Relaxed crystal structures

AgInTe2 (P-4m2), relaxed in r2SCAN+rVV10:
{"group": "P-4m2", "cell": {"a": 4.519, "c": 6.544}, "sites": [["Ag", "1a", 0, 0, 0], ["In", "1c", 0.5, 0.5, 0.5], ["Te", "2g", 0, 0.5, 0.2428]]}
